Relaxed structures from a DFT study of the coincidence interface of Si-terminated CoSi2(111) with Al-terminated α-Al2O3(0001)

They can include metastable forms and reference structures, such as a clean host or a free molecule. Learned potentials proposed many of the starting structures, and made any amorphous part.

A slab (Al32Co22O48Si44), relaxed in r2SCAN with the first 146 atoms held:
146
Lattice="9.3964 3.255 0 -7.5171 6.51 0 0 0 30.4403" pbc="T T F"
Si -3.393 4.014 6.699
Si -5.242 7.257 6.705
Si 0.384 4.03 6.712
Si 4.142 3.993 6.716
Si 7.855 4.016 6.706
Si 2.249 7.245 6.711
Si -1.482 7.279 6.743
Co 2.245 9.434 7.315
Co 2.264 2.917 7.366
Co 6.005 2.928 7.448
Co -1.522 2.953 7.359
Co 4.137 6.145 7.372
Co -3.351 6.191 7.388
Co 0.383 6.185 7.424
Si 0.355 1.847 8.089
Si -5.259 5.084 8.063
Si 4.135 1.839 8.2
Si -1.486 5.103 8.211
Si 2.256 5.086 8.186
Si 6.024 5.102 8.21
Si 0.374 8.357 8.18
Si 2.238 2.946 9.632
Si -1.531 2.972 9.642
Si 2.228 9.408 9.574
Si 6.005 2.935 9.721
Si 4.139 6.115 9.651
Si -3.324 6.164 9.659
Si 0.388 6.207 9.708
Co -5.233 5.027 10.334
Co 0.32 1.862 10.373
Co 2.242 5.059 10.525
Co 0.396 8.4 10.519
Co 4.099 1.823 10.584
Co -1.482 5.118 10.581
Co 6.042 5.112 10.563
Si -5.351 7.201 10.847
Si 2.29 7.267 11.179
Si -3.341 4.027 11.295
Si 0.358 4.006 11.3
Si 7.924 4.05 11.304
Si 4.156 4.057 11.277
Si -1.439 7.281 11.297
Si 0.494 1.857 12.59
Si -5.158 5.133 12.588
Si 4.415 2.033 12.785
Si 2.227 5.103 12.79
Si 0.476 8.497 12.807
Si -1.437 5.147 12.915
Si 6.167 5.182 12.86
Co -4.978 7.37 12.969
Co 2.324 7.353 13.455
Co -1.377 7.403 13.632
Co 4.214 4.145 13.734
Co -3.351 4.123 13.782
Co 0.387 3.868 13.855
Co 8.17 4.181 13.873
Si 4.156 6.343 14.007
Si 2.43 2.799 14.098
Si -6.756 6.282 14.11
Si 0.474 6.211 14.179
Si 6.217 3.051 14.255
Si -3.374 6.377 14.265
Si -1.727 2.982 14.719
Si 0.429 2.046 15.227
Co 2.394 0.94 15.388
Si 3.876 4.419 15.812
Al -3.763 3.72 16.199
Al 0.822 5.303 16.444
Al -3.007 8.038 16.404
O -2.244 2.761 16.495
Al 9.174 3.217 16.573
O 2.379 4.333 16.772
O 4.331 5.784 16.827
O 4.618 3.322 16.935
O 0.187 1.851 17.095
O 2.823 1.214 17.296
O -0.644 4.718 17.282
O -3.542 5.095 17.282
O -1.76 7.178 17.314
O 7.581 2.921 17.369
O 1.191 6.798 17.355
O 2.93 8.736 17.369
Al -1.012 3.073 17.838
Al -4.866 6.023 18.049
Al -0.209 7.719 18.027
Al 3.693 4.491 18.164
Al -2.018 5.615 18.278
Al 1.742 2.135 18.531
Al 2.525 7.325 18.517
Al 6.622 3.787 18.686
O 0.445 3.312 19.238
O -2.191 3.766 19.209
O 5.201 4.898 19.209
O 3.305 2.988 19.299
O -5.16 4.535 19.327
O 2.549 5.478 19.285
O 1.5 0.554 19.421
O -1.311 1.326 19.364
O 6.189 2.195 19.413
O -0.437 6.26 19.385
O -3.446 6.584 19.372
O 1.261 8.259 19.473
Al -3.863 3.364 20.08
Al 0.781 5.004 20.104
Al 4.532 1.708 20.177
Al -0.129 0.115 20.253
Al -1.074 2.815 20.533
Al -4.826 6.061 20.626
Al -0.149 7.681 20.641
Al 3.577 4.432 20.698
O -0.638 4.442 21.428
O -3.618 4.851 21.446
O 4.079 6.063 21.448
O 3.096 1.221 21.513
O 0.116 1.635 21.521
O -2.709 2.366 21.45
O 4.802 3.247 21.486
O 1.957 3.999 21.464
O -6.467 5.624 21.546
O 1.092 6.489 21.498
O -1.798 7.251 21.525
O 7.785 2.833 21.562
Al 1.73 2.268 22.521
Al 6.437 3.891 22.525
Al -2.028 5.523 22.474
Al 2.676 7.151 22.508
Al 0.808 4.985 22.749
Al 5.504 6.604 22.724
Al 4.543 1.719 22.8
Al 9.24 3.348 22.852
Al -1.074 2.818 23.494
O -2.352 3.972 23.519
O -0.508 6.003 23.54
O 4.2 7.619 23.549
O 1.392 0.718 23.612
O 6.077 2.341 23.601
O 3.248 2.765 23.591
O 0.565 3.353 23.553
O 7.939 4.394 23.6
O 5.265 4.972 23.56
O 2.357 5.588 23.563
Al -4.861 6.054 23.599
O -3.221 6.576 23.568
Al -0.16 7.691 23.588
O 1.49 8.203 23.608
Al 3.632 4.44 23.668

A slab (Al32Co22O48Si44), relaxed in r2SCAN with the first 146 atoms held:
146
Lattice="9.3964 3.255 0 -7.5171 6.51 0 0 0 30.4403" pbc="T T F"
Si 3.601 6.005 6.841
Si 1.727 9.277 6.823
Si -2.051 2.74 6.839
Si 5.452 2.758 6.845
Si -3.927 6.028 6.829
Si -0.172 6.018 6.82
Si 1.696 2.763 6.861
Co -0.172 1.67 7.531
Co 3.566 1.685 7.524
Co -2.053 4.916 7.47
Co 1.704 4.938 7.509
Co 5.474 4.911 7.535
Co -0.161 8.201 7.469
Co 3.609 8.186 7.485
Si -2.049 7.099 8.229
Si -3.922 3.832 8.304
Si -0.176 3.847 8.296
Si 7.353 3.842 8.337
Si 3.579 3.851 8.317
Si -5.811 7.093 8.321
Si 1.717 7.112 8.268
Si -0.16 8.197 9.746
Si -0.173 1.688 9.808
Si 3.556 1.681 9.806
Si -2.063 4.91 9.753
Si 1.695 4.944 9.786
Si 5.481 4.908 9.817
Si 3.611 8.171 9.758
Co -2.039 7.1 10.499
Co -3.921 3.813 10.622
Co -0.185 3.858 10.614
Co 3.553 3.863 10.64
Co 1.725 7.13 10.57
Co 7.376 3.831 10.691
Co -5.839 7.07 10.66
Si 5.458 2.781 11.332
Si -3.933 5.993 11.312
Si -0.153 6.017 11.343
Si -2.035 2.745 11.438
Si 1.683 2.745 11.376
Si 3.585 6.022 11.405
Si 1.702 9.27 11.413
Si -2.06 7.087 12.647
Si 1.717 7.135 12.756
Si -3.929 3.796 12.882
Si -0.158 3.849 12.879
Si 3.532 3.896 12.92
Si 7.43 3.843 13.024
Si -5.916 7.03 12.964
Co 5.425 2.808 13.611
Co 1.641 2.651 13.694
Co -3.934 5.969 13.651
Co -0.078 6.106 13.719
Co -2.003 2.757 13.828
Co 3.475 6.076 13.874
Si 3.565 1.718 14.185
Co 1.713 9.126 14.201
Si -1.912 4.895 14.307
Si 5.452 4.966 14.28
Si 1.652 4.734 14.365
Si -5.701 4.947 14.371
Si -0.293 8.285 14.449
Si -0.158 1.657 14.754
Co -2.091 7.09 14.806
Si 1.666 6.906 15.279
Si -3.663 5.997 15.841
O -0.001 1.592 16.613
Al 5.57 6.194 16.558
Al 1.847 9.521 16.61
Al 1.092 4.583 16.796
Al -2.478 8.068 16.829
O -3.598 4.743 16.981
O 1.373 6.498 17.041
O -4.136 7.145 17.049
O -0.537 4.259 17.418
O 6.809 5.279 17.408
O 4.043 5.888 17.41
O 0.305 9.145 17.412
O 5.131 3.176 17.477
O 3.156 8.593 17.454
O 2.303 3.513 17.57
O -1.402 6.871 17.601
Al -0.998 2.578 17.916
Al 3.88 4.271 18.206
Al 0.153 7.548 18.221
Al -4.682 5.892 18.259
Al 6.654 3.711 18.461
Al 3.036 7.002 18.543
Al -1.543 5.376 18.66
Al 2.062 2.341 18.972
O -0.98 1.239 19.326
O -1.953 3.708 19.44
O -5.704 7.074 19.37
O -4.818 4.45 19.463
O 5.343 4.783 19.528
O 2.759 5.314 19.497
O -0.026 6.046 19.519
O -3.133 6.381 19.474
O 1.612 8 19.454
O 3.677 2.786 19.605
O 0.697 3.251 19.617
O -0.971 8.549 19.551
Al -7.357 6.494 20.238
Al -3.571 3.201 20.283
Al -2.6 8.062 20.35
Al 1.167 4.899 20.4
Al -0.752 2.715 20.67
Al 4.002 4.319 20.801
Al -4.447 5.909 20.823
Al 0.206 7.584 20.784
O 0.456 1.514 21.619
O -2.363 2.243 21.604
O -3.286 4.729 21.649
O -6.139 5.528 21.569
O 4.389 5.979 21.65
O 0.657 9.24 21.582
O 5.18 3.116 21.702
O 2.357 3.885 21.697
O -0.327 4.333 21.701
O 1.41 6.377 21.684
O -1.444 7.098 21.656
O -4.056 7.569 21.652
Al 6.786 3.78 22.642
Al 2.092 2.155 22.685
Al -1.668 5.396 22.686
Al 3.025 7.032 22.653
Al -3.558 3.246 22.927
Al -7.311 6.504 22.873
Al 1.152 4.863 23.002
Al -2.598 8.119 22.965
Al -0.735 2.695 23.578
O -1.102 1.008 23.674
O 0.913 3.206 23.736
O -2.02 3.845 23.721
O -4.866 4.284 23.716
Al 3.97 4.312 23.735
O 5.607 4.854 23.711
O -5.774 7.101 23.704
O 1.858 8.12 23.691
O -1.04 8.724 23.729
O 3.607 2.622 23.758
O 2.702 5.486 23.76
O -0.151 5.895 23.776
Al -4.492 5.96 23.8
O -2.85 6.473 23.752
Al 0.231 7.572 23.799

A slab (Al32Co21O48Si42), relaxed in r2SCAN with the first 143 atoms held:
143
Lattice="9.3964 3.255 0 -7.5171 6.51 0 0 0 30.4403" pbc="T T F"
Si 0.946 0.548 7.225
Si 4.692 7.052 7.225
Si 6.579 3.797 7.23
Si -2.813 7.045 7.225
Si -0.935 3.801 7.255
Si 2.815 3.797 7.255
Si 0.944 7.047 7.255
Co -2.814 2.715 7.883
Co 0.948 2.72 7.931
Co 4.696 2.712 7.883
Co -4.696 5.967 7.869
Co -0.934 5.957 7.931
Co 2.811 5.968 7.931
Co 0.943 9.218 7.883
Si -0.937 1.622 8.638
Si 4.704 4.885 8.638
Si -0.942 8.138 8.638
Si 2.827 1.617 8.68
Si -2.828 4.881 8.68
Si 0.942 4.882 8.693
Si 2.826 8.146 8.68
Si -2.813 2.733 10.166
Si 0.97 2.705 10.207
Si 4.68 2.704 10.166
Si -0.958 5.945 10.207
Si -4.696 5.967 10.15
Si 2.813 5.995 10.207
Si 0.959 9.208 10.166
Co -0.914 1.626 10.947
Co 4.689 4.903 10.947
Co -0.95 8.116 10.947
Co 2.831 1.596 10.998
Co -2.848 4.888 10.998
Co 0.942 4.882 11.04
Co 2.842 8.161 10.998
Si 6.579 3.797 11.533
Si -0.953 3.793 11.68
Si 2.832 3.785 11.68
Si 0.946 7.066 11.68
Si 0.956 0.547 11.802
Si -2.819 7.036 11.802
Si 4.688 7.061 11.802
Si -0.866 1.672 13.241
Si 4.625 4.921 13.241
Si -0.934 8.051 13.241
Si 2.802 1.584 13.291
Si -2.844 4.919 13.291
Si 2.867 8.141 13.291
Si 0.942 4.882 13.434
Co 6.579 3.797 13.747
Co -0.958 3.831 13.951
Co 2.801 3.761 13.951
Co 0.982 7.052 13.951
Co 0.934 0.594 14.208
Co -2.768 7.032 14.208
Co 4.659 7.019 14.208
Si -2.803 2.675 14.413
Si 4.725 2.742 14.413
Si 0.903 9.228 14.413
Si -4.696 5.967 14.713
Si 0.869 2.81 14.97
Si 2.772 5.855 14.97
Si -0.816 5.98 14.97
Al 0.067 0.079 16.644
Al 5.538 6.525 16.644
Al -2.78 8.04 16.644
O 0.841 3.174 16.754
O 2.471 5.648 16.754
O -0.487 5.823 16.754
O -1.234 1.161 17.265
O 3.559 2.721 17.289
O -2.238 3.695 17.289
O -5.01 4.428 17.345
O 5.251 4.858 17.265
O -3.207 6.464 17.345
O -5.872 7.007 17.345
O 1.504 8.228 17.289
O -1.193 8.626 17.265
Al 0.942 4.882 17.511
Al 1.975 2.151 17.941
Al 6.579 3.797 17.91
Al -1.939 5.352 17.941
Al 2.79 7.141 17.941
Al -1.076 2.632 18.339
Al 3.898 4.259 18.339
Al -4.696 5.967 18.334
Al 0.003 7.753 18.339
O 2.09 3.913 18.926
O -0.471 4.371 18.926
O 1.206 6.36 18.926
O 0.451 1.729 19.299
O 3.917 6.033 19.299
O -1.543 6.883 19.299
O 3.01 1.231 19.379
O 7.725 2.809 19.359
O 5.151 3.298 19.359
O -3.254 4.916 19.379
O 6.862 5.283 19.359
O 3.069 8.498 19.379
Al 4.698 1.642 20.101
Al -3.742 3.248 20.101
Al 0.942 4.882 20.147
Al 1.869 9.755 20.101
Al 1.841 2.055 20.608
Al 6.579 3.797 20.551
Al -1.956 5.516 20.608
Al 2.94 7.074 20.608
O 0.712 3.383 21.383
O 2.354 5.432 21.383
O -0.241 5.83 21.383
O 6.141 2.153 21.481
O 3.465 2.657 21.456
O -2.247 3.808 21.456
O -4.881 4.246 21.476
O 8.222 4.239 21.481
O 5.375 4.998 21.481
O -3.114 6.667 21.476
O -6.094 6.986 21.476
O 1.606 8.179 21.456
Al -0.946 2.715 22.448
Al 3.762 4.33 22.448
Al 0.009 7.6 22.448
Al -4.696 5.967 22.502
Al -0.001 0.004 22.747
Al 0.942 4.882 22.725
Al 5.637 6.504 22.747
Al -2.811 8.137 22.747
O 0.261 1.665 23.515
O -2.45 2.231 23.533
O 4.933 3.27 23.533
Al 6.579 3.797 23.471
O 2.243 3.878 23.523
O -0.578 4.256 23.523
O 4.067 5.9 23.515
O 1.159 6.51 23.523
O -1.503 7.079 23.515
O 0.342 9.144 23.533
Al 1.898 2.193 23.575
O -3.511 4.894 23.553
Al -1.865 5.397 23.575
O -6.218 5.477 23.553
Al 2.792 7.054 23.575
O -4.36 7.529 23.553

A slab (Al32Co22O48Si44), relaxed in r2SCAN with the first 146 atoms held:
146
Lattice="9.3964 3.255 0 -7.5171 6.51 0 0 0 30.4403" pbc="T T F"
Si 1.631 1.367 6.729
Si -4.029 4.624 6.716
Si -0.256 4.612 6.713
Si 3.505 4.622 6.708
Si 7.273 4.621 6.728
Si -2.125 7.884 6.717
Si 1.622 7.887 6.734
Co -0.244 0.289 7.416
Co -2.146 3.536 7.376
Co 1.632 3.537 7.378
Co 5.389 3.549 7.38
Co -4.003 6.799 7.385
Co -0.251 6.782 7.394
Co 3.487 6.788 7.389
Si -0.255 2.462 8.178
Si 3.515 2.457 8.185
Si -5.883 5.707 8.184
Si -2.135 5.704 8.175
Si 1.622 5.697 8.203
Si 5.371 5.715 8.188
Si -0.251 8.962 8.16
Si -2.157 3.532 9.647
Si -0.248 0.285 9.693
Si 1.646 3.522 9.654
Si 5.386 3.563 9.656
Si -4.005 6.807 9.659
Si -0.249 6.776 9.661
Si 3.474 6.781 9.664
Co -0.264 2.488 10.493
Co 3.534 2.468 10.513
Co -5.862 5.697 10.5
Co -2.137 5.696 10.506
Co 5.354 5.731 10.523
Co -0.27 8.943 10.465
Co 1.612 5.67 10.551
Si 1.624 1.38 11.204
Si -0.255 4.616 11.222
Si 7.253 4.628 11.202
Si 1.641 7.865 11.225
Si -4.02 4.616 11.26
Si 3.502 4.624 11.284
Si -2.143 7.87 11.276
Si -2.115 5.667 12.677
Si -0.263 8.899 12.67
Si -0.29 2.503 12.765
Si 3.524 2.476 12.774
Si -5.886 5.699 12.76
Si 1.604 5.667 12.831
Si 5.349 5.725 12.791
Co 1.581 1.431 13.485
Co 7.238 4.592 13.471
Co 1.676 7.864 13.52
Co -2.19 7.751 13.806
Co 3.51 4.604 13.861
Co -3.917 4.602 13.979
Co -0.354 4.719 14.079
Si -4.214 6.854 14.135
Si -0.231 0.311 14.168
Si 1.566 3.525 14.187
Si 5.417 3.517 14.151
Si 3.506 6.817 14.194
Si -2.1 3.349 14.261
Si -0.115 6.879 14.323
Co -0.216 9.012 14.911
Si -2.286 5.772 15.093
Si 3.699 4.42 16.09
Al -2.555 8.219 16.203
Al -3.81 3.545 16.442
Al 0.69 4.813 16.417
Al 9.339 3.286 16.687
O -2.696 6.418 16.69
O 3.54 2.828 16.798
O 5.146 4.998 16.858
O 2.485 5.33 16.895
O 6.349 2.266 17.173
O -5.926 7.054 17.237
O -1.304 1.171 17.288
O 0.596 3.237 17.277
O -2.215 3.804 17.279
O -0.217 6.029 17.336
O 4.292 7.66 17.35
O 1.546 8.142 17.321
Al 2.013 2.246 17.83
Al 6.439 3.939 17.895
Al 2.731 6.887 17.902
Al -1.815 5.454 18.028
Al -0.918 2.692 18.256
Al 0.005 7.677 18.276
Al -4.992 5.963 18.431
O 3.002 1.23 19.147
O -3.418 5.11 19.226
O 6.727 5.262 19.248
O -0.826 4.445 19.348
O 1.443 6.553 19.297
O -1.644 6.979 19.259
O 0.324 1.674 19.399
O 7.648 2.776 19.368
O 5.06 3.302 19.393
O 2.126 3.705 19.383
O 3.992 6.125 19.475
O 3.052 8.692 19.509
Al -3.655 3.389 19.85
Al -2.937 8.088 20.034
Al 0.827 4.948 20.068
Al 9.23 3.298 20.157
Al 3.708 4.372 20.2
Al 1.712 2.207 20.503
Al 6.537 3.749 20.529
Al -1.929 5.51 20.598
Al 2.763 7.183 20.571
O 3.461 2.723 21.339
O -2.58 3.833 21.325
O 2.441 5.339 21.379
O -0.242 5.895 21.422
O -3.093 6.741 21.425
O 0.583 3.361 21.521
O 8.113 4.261 21.502
O 5.131 4.854 21.486
O 1.57 8.319 21.543
O 1.494 0.744 21.671
O 6.192 2.282 21.671
O 4.144 7.577 21.786
Al -0.996 2.689 22.529
Al 0.028 7.615 22.549
Al -4.769 6.046 22.628
Al 0.895 4.869 22.727
Al 5.546 6.549 22.698
Al -2.791 8.136 22.78
Al 9.328 3.282 22.902
Al 3.738 4.351 22.91
Al 1.784 2.096 23.266
Al 6.539 3.731 23.296
O 6.832 5.468 23.404
O 1.263 6.518 23.437
Al 2.901 7.174 23.36
O 2.155 3.8 23.547
O -0.689 4.286 23.51
O -3.544 4.934 23.546
O 0.125 1.685 23.61
O -1.504 7.086 23.572
O -4.333 7.591 23.555
O 0.315 9.143 23.648
O 4.903 3.23 23.669
Al -1.923 5.44 23.728
O -6.264 5.612 23.707
O 4.084 5.923 23.684

A slab (Al32Co23O48Si46), relaxed in r2SCAN with the first 149 atoms held:
149
Lattice="9.3964 3.255 0 -7.5171 6.51 0 0 0 30.4403" pbc="T T F"
Si 3.261 7.299 6.141
Si 5.155 4.044 6.157
Si -0.47 0.788 6.195
Si 1.4 4.03 6.164
Si -2.345 4.061 6.185
Si -4.23 7.28 6.189
Si -0.502 7.29 6.164
Co 3.291 2.941 6.824
Co 7.031 2.95 6.826
Co -6.114 6.199 6.846
Co 1.375 6.202 6.796
Co 5.153 6.234 6.796
Co -0.47 2.968 6.865
Co -2.362 6.209 6.885
Si 3.275 5.131 7.535
Si 7.027 5.128 7.544
Si 1.408 1.864 7.602
Si 5.163 1.868 7.636
Si -4.239 5.125 7.646
Si 1.395 8.369 7.593
Si -0.484 5.133 7.66
Si 7.046 2.939 9.104
Si -0.457 2.984 9.141
Si 3.306 2.954 9.102
Si -6.097 6.198 9.127
Si 1.377 6.21 9.077
Si 5.14 6.224 9.078
Si -2.355 6.221 9.169
Co 3.247 5.133 9.812
Co 7.013 5.141 9.831
Co 1.45 1.874 9.915
Co 1.407 8.342 9.901
Co 5.176 1.888 9.974
Co -4.227 5.107 9.984
Co -0.474 5.163 10.018
Si -0.485 0.776 10.522
Si 5.137 4.067 10.646
Si -2.341 4.039 10.707
Si 1.397 4.039 10.672
Si -4.207 7.27 10.722
Si 3.298 7.29 10.71
Si -0.469 7.343 10.795
Si 3.22 5.145 11.99
Si 7.047 5.1 12.044
Si 1.524 1.901 12.179
Si 5.157 1.904 12.231
Si 1.484 8.349 12.159
Si -4.163 5.036 12.292
Si -0.435 5.254 12.313
Co -0.357 0.823 12.734
Co -2.216 3.993 13.021
Co 1.463 4.12 13.02
Co 5.003 4.203 12.977
Co -4.148 7.178 13.102
Co 3.329 7.155 13.102
Co -0.443 7.568 13.243
Si -6.112 6.158 13.642
Si -0.372 2.908 13.657
Si 3.275 2.903 13.691
Si -2.241 6.145 13.835
Si 1.253 6.289 13.827
Si 5.35 6.336 13.943
Co 7.121 4.878 14.206
Si 5.943 2.804 14.411
Si 0.718 9.354 14.389
Si 3.233 5.214 14.533
Co 0.272 1.242 15.047
Si 2.473 1.251 15.141
Si -1.911 5.551 16.152
Al 1.227 5.049 16.316
Al 4.884 1.914 16.404
Al 5.575 6.362 16.455
O -0.664 4.516 16.704
O -4.317 7.568 16.798
Al 1.799 9.656 16.782
O -3.33 4.915 16.868
O -1.588 6.999 16.982
O 0.271 1.714 17.182
O 2.143 3.784 17.229
O -2.51 2.201 17.274
O -6.227 5.4 17.27
O 4.055 6.048 17.324
O 1.286 6.565 17.278
O 7.709 2.693 17.35
O 5.06 3.369 17.36
Al -0.972 2.965 17.775
Al -4.59 5.953 17.883
Al 3.715 4.384 18.003
Al -0.087 7.522 17.989
Al 1.745 2.316 18.319
Al 6.601 3.852 18.341
Al 2.807 7.105 18.264
O 1.7 0.604 19.226
O 0.381 3.311 19.202
O 3.381 2.888 19.289
O -4.935 4.606 19.251
O 2.627 5.398 19.343
O -3.267 6.555 19.331
O -1.188 8.538 19.346
O -1.264 1.149 19.403
O -2.144 3.751 19.38
O 5.22 4.867 19.408
O -0.296 6.124 19.392
O 1.466 8.135 19.373
Al 0.082 0.043 20.043
Al 5.509 6.575 19.997
Al 4.636 1.771 20.067
Al 0.993 4.914 20.079
Al -1.898 5.466 20.135
Al -0.988 2.647 20.468
Al -4.739 6.108 20.524
Al 0.049 7.658 20.538
Al 3.757 4.412 20.582
O -0.639 4.478 21.344
O -3.381 4.899 21.347
O 0.236 1.552 21.448
O 2.055 3.966 21.42
O -6.339 5.628 21.417
O 4.257 6.095 21.437
O -1.676 6.99 21.429
O 3.215 1.173 21.494
O 4.92 3.152 21.465
O 1.216 6.479 21.522
O -2.403 2.291 21.692
O 0.308 9.095 21.68
Al 1.809 2.26 22.456
Al 2.835 7.124 22.467
Al 6.554 3.789 22.578
Al -3.748 3.3 22.729
Al 0.937 4.982 22.748
Al -0.001 0.05 22.78
Al 4.598 1.707 22.76
Al -1.884 5.543 22.816
Al -1.077 2.699 23.249
Al 0.058 7.754 23.299
O 0.564 3.318 23.4
O -5.026 4.377 23.467
O 2.502 5.554 23.532
O 1.508 0.716 23.553
O 6.147 2.235 23.553
O 3.312 2.741 23.559
O -2.258 3.958 23.603
O 8.084 4.262 23.602
O 5.371 4.916 23.558
O -0.324 6.045 23.57
Al -4.759 6.066 23.6
O -3.124 6.596 23.632
O 1.732 8.175 23.571
Al 3.743 4.393 23.677

A slab (Al32Co21O48Si42), relaxed in r2SCAN with the first 143 atoms held:
143
Lattice="9.3964 3.255 0 -7.5171 6.51 0 0 0 30.4403" pbc="T T F"
Si 0.932 0.552 7.148
Si 4.683 7.041 7.148
Si 6.572 3.794 7.135
Si -2.813 7.045 7.148
Si -0.944 3.796 7.185
Si 2.811 3.795 7.185
Si 0.935 7.047 7.185
Co -2.828 2.703 7.799
Co 4.7 2.71 7.799
Co -4.704 5.964 7.779
Co 0.93 9.226 7.799
Co 0.939 2.716 7.868
Co -0.942 5.957 7.868
Co 2.805 5.966 7.868
Si -0.949 1.625 8.589
Si 2.829 1.619 8.587
Si -2.837 4.869 8.587
Si 0.934 4.879 8.619
Si 4.694 4.875 8.589
Si -0.942 8.137 8.589
Si 2.811 8.151 8.587
Si -4.704 5.964 10.049
Si -2.857 2.701 10.083
Si 0.979 2.711 10.135
Si 4.716 2.686 10.083
Si -0.966 5.925 10.135
Si 2.79 6.002 10.135
Si 0.943 9.251 10.083
Co 2.876 1.586 10.904
Co -0.94 1.676 10.909
Co -2.889 4.845 10.904
Co 4.645 4.858 10.909
Co -0.903 8.104 10.909
Co 2.815 8.208 10.904
Co 0.934 4.879 10.995
Si 6.572 3.794 11.523
Si 0.941 0.635 11.669
Si 2.803 3.749 11.67
Si -0.98 3.826 11.67
Si -2.745 6.995 11.669
Si 4.606 7.008 11.669
Si 0.978 7.064 11.67
Si 3.007 1.444 13.143
Si -3.077 4.802 13.143
Si 2.873 8.392 13.143
Si -0.925 1.799 13.223
Si 4.531 4.809 13.223
Si -0.804 8.03 13.223
Si 0.934 4.879 13.327
Co 6.572 3.794 13.728
Co 2.666 3.511 14.001
Co -1.118 4.064 14.001
Co 1.253 7.064 14.001
Co 1.034 0.87 14.081
Co -2.588 6.798 14.081
Co 4.357 6.971 14.081
Si 4.778 2.607 14.405
Si -2.956 2.687 14.405
Si 0.98 9.345 14.405
Si -4.704 5.964 14.662
Si 0.633 2.964 15.037
Si 2.743 5.577 15.037
Si -0.574 6.097 15.037
Al 0.011 0.033 16.658
Al 5.593 6.503 16.658
Al -2.802 8.102 16.658
O 0.714 3.194 16.844
O 2.504 5.532 16.844
O -0.416 5.913 16.844
O -1.246 1.156 17.275
O 3.5 2.735 17.303
O -2.207 3.729 17.303
O -4.993 4.407 17.308
O 5.249 4.853 17.275
O -3.21 6.493 17.308
O -5.908 6.994 17.308
O 1.508 8.174 17.303
O -1.201 8.629 17.275
Al 0.934 4.879 17.634
Al 6.572 3.794 17.933
Al 1.93 2.128 17.952
Al -1.947 5.392 17.952
Al 2.819 7.118 17.952
Al -1.061 2.645 18.329
Al 3.866 4.269 18.329
Al -4.704 5.964 18.305
Al -0.003 7.724 18.329
O 2.065 3.889 18.989
O -0.489 4.395 18.989
O 1.226 6.354 18.989
O 0.447 1.724 19.298
O 3.91 6.035 19.298
O -1.555 6.879 19.298
O 2.995 1.214 19.366
O 7.721 2.8 19.357
O 5.136 3.297 19.357
O -3.27 4.927 19.366
O 6.859 5.287 19.357
O 3.078 8.497 19.366
Al 4.683 1.64 20.1
Al -3.746 3.252 20.1
Al 1.865 9.746 20.1
Al 0.934 4.879 20.211
Al 1.835 2.063 20.603
Al 6.572 3.794 20.552
Al -1.956 5.507 20.603
Al 2.922 7.068 20.603
O 0.698 3.376 21.414
O 2.354 5.427 21.414
O -0.25 5.835 21.414
O 6.133 2.151 21.481
O 3.455 2.653 21.453
O -2.255 3.81 21.453
O -4.891 4.241 21.471
O 8.214 4.236 21.481
O 5.369 4.996 21.481
O -3.118 6.664 21.471
O -6.103 6.988 21.471
O 1.602 8.176 21.453
Al -0.951 2.712 22.454
Al 3.753 4.33 22.454
Al -4.704 5.964 22.493
Al 0 7.596 22.454
Al 9.388 3.257 22.746
Al 5.629 6.502 22.746
Al -2.818 8.134 22.746
Al 0.934 4.879 22.772
O 0.252 1.658 23.521
O -2.457 2.229 23.531
O 4.925 3.268 23.531
Al 6.572 3.794 23.466
O 2.239 3.87 23.544
O -0.592 4.254 23.544
O -3.522 4.893 23.547
O -6.223 5.476 23.547
O 4.065 5.899 23.521
O 1.155 6.514 23.544
O -1.514 7.081 23.521
O -4.367 7.524 23.547
O 0.334 9.141 23.531
Al 1.89 2.185 23.575
Al -1.877 5.399 23.575
Al 2.79 7.054 23.575
